Relaxed crystal structures

LaAsS (Pnma), relaxed in r2SCAN+rVV10:
{"group": "Pnma", "cell": {"a": 5.724, "b": 5.714, "c": 17.577}, "sites": [["La", "4c", 0.9883, 0.25, 0.1497], ["La", "4c", 0.4893, 0.75, 0.1437], ["As", "8d", 0.2144, 0.0321, 0.002], ["S", "4c", 0.9914, 0.25, 0.317], ["S", "4c", 0.4904, 0.75, 0.3124]]}

GeSb2S4 (R-3m), relaxed in r2SCAN+rVV10:
{"group": "R-3m", "cell": {"a": 3.866, "c": 37.219}, "sites": [["Ge", "3a", 0, 0, 0], ["Sb", "6c", 0, 0, 0.4236], ["S", "6c", 0, 0, 0.2924], ["S", "6c", 0, 0, 0.1287]]}

Sb2Se2S (P-3m1), relaxed in r2SCAN+rVV10:
{"group": "P-3m1", "cell": {"a": 3.978, "c": 9.692}, "sites": [["S", "1a", 0, 0, 0], ["Sb", "2d", "1/3", "2/3", 0.1819], ["Se", "2d", "1/3", "2/3", 0.6565]]}

Zn2SbAs (P212121), relaxed in r2SCAN+rVV10:
{"group": "P2_12_12_1", "cell": {"a": 5.922, "b": 7.457, "c": 7.807}, "sites": [["Sb", "4a", 0.1461, 0.0752, 0.1006], ["As", "4a", 0.8661, 0.9171, 0.8904], ["Zn", "4a", 0.4878, 0.0999, 0.8717], ["Zn", "4a", 0.5561, 0.8828, 0.1329]]}

Ga2SbAs (P-4m2), relaxed in r2SCAN+rVV10:
{"group": "P-4m2", "cell": {"a": 4.157, "c": 5.879}, "sites": [["As", "1a", 0, 0, 0], ["Sb", "1c", 0.5, 0.5, 0.5], ["Ga", "2g", 0, 0.5, 0.2328]]}

Ga2SbAs (R3m), relaxed in r2SCAN+rVV10:
{"group": "R3m", "cell": {"a": 4.159, "c": 20.401}, "sites": [["As", "3a", 0, 0, 0], ["Ga", "3a", 0, 0, 0.1198], ["Sb", "3a", 0, 0, 0.5001], ["Ga", "3a", 0, 0, 0.6296]]}
